Relaxed structures from a DFT study of a free-standing (-111) film of 3 cation layers cut from monoclinic (P21/c) Hf0.5Zr0.5O2; Hf and Zr in alternate planes, in-plane lattice relaxed, with areas as cut, bare

They can include metastable forms, forms that only their symmetry keeps from distorting, and reference structures, such as a clean host or a free molecule. Many lattices were held, and may come from another functional. Learned potentials proposed many of the starting structures, and made any amorphous part.

A film (6 Hf, 24 O and 6 Zr atoms), relaxed in r2SCAN+rVV10 with the lattice free:
36
Lattice="6.5755 0.0177 0 3.1834 6.5071 0 0 0 22.9" pbc="T T F"
O 8.308 4.371 7.008
O 5.448 3.513 7.443
O 0.279 0.183 7.544
O 3.327 2.306 7.846
Zr 3.482 4.443 7.88
Hf 5.288 1.574 8.184
O 7.16 6.479 8.252
Zr 2.045 0.852 8.458
Hf 6.999 4.438 8.493
O 7.178 2.315 8.974
O 5.068 5.377 9.196
O 2.335 4.474 9.525
O 5.005 1.875 10.164
O 2.311 1.153 10.547
O 6.745 4.213 10.789
Zr 6.943 2.064 11.088
O 0.16 0.002 11.176
Hf 5.266 5.601 11.337
Zr 8.646 4.985 11.549
O 4.011 4.038 11.692
Hf 3.786 2.007 11.82
O 7.146 6.378 12.102
O 1.856 2.9 12.368
O 5.703 2.179 12.739
O 4.978 6.035 13.358
O 8.847 5.193 13.703
O 3.539 1.763 13.931
Hf 2.104 3.194 14.423
Zr 6.883 6.129 14.443
Zr 5.441 2.486 14.743
O 6.782 4.067 14.7
O 0.848 1.694 14.988
Hf 3.817 6.093 14.978
O 3.822 3.894 15.366
O 5.297 0.537 15.48
O 5.567 6.168 15.892
